Crystal record: Ca3Sc2Os (P4/mmm)

This crystal was modelled from Mg3Sc2Ru (P4/mmm; itself a constructed crystal) by replacing Ru by Os, then replacing Mg by Ca.

Method
We optimised the atoms and lattice with plane-wave r2SCAN, keeping the symmetry. For comparison we relaxed it with the hybrid HSE06, PBEsol and the machine-learned potential SevenNet-0.

Computing times, on virtual CPUs of a shared Intel Xeon server
Method | k-points | One run
r2SCAN | 11×11×3 | 2.2 min on 1 CPU
PBEsol | 11×11×3 | 80 s on 1 CPU
r2SCAN+SOC | 11×11×3 | 3 min on 2 CPUs
HSE06 | 9×9×3 | 2.6 min on 4 CPUs
SevenNet-0 | n/a | under 1 s on 1 CPU
One run is the wall time to compute the 6-atom cell from scratch, at fixed geometry with those k-points, plus any analysis of its bands, orbitals and charges, which differs between methods.

HSE06 tends to make a metal's bands too wide and its moments too large, so a GGA is often nearer to measurement. The density of states is a broadened average over interpolated bands, and can be 20% or more from the value at the Fermi level itself.

Structure
The crystal is tetragonal (P4/mmm). Its primitive cell in POSCAR format:
Ca3Sc2Os
1.0
3.3521 0 0
0 3.3521 0
0 0 15.2692
Ca Sc Os
3 2 1
Direct
0 0 0
0.5 0.5 0.2103
0.5 0.5 0.7897
0 0 0.4026
0 0 0.5974
0.5 0.5 0.5

Properties
Property | r2SCAN | HSE06 | PBEsol | SevenNet-0
Formation energy (eV/atom) | −0.107 | −0.111 | −0.069 | −0.066
Volume per atom (Å³) | 28.60 | 28.70 | 27.42 | 29.23
Bulk modulus (GPa) | n/a | n/a | 43 | n/a
Density of states at E_F (states/eV per atom) | 0.80 | 0.66 | 0.84 | n/a
Shear modulus (GPa) | n/a | n/a | 22 | n/a
Debye temperature from elasticity (K) | n/a | n/a | 259 | n/a
Highest phonon at Γ (cm⁻¹) | 301 | 312 | 294 | 230

It has no band gap in r2SCAN. It has none in HSE06 either.

Stability
At 0 K, r2SCAN finds no imaginary vibration at the zone centre, though SevenNet-0 finds almost no stiffness against one strain.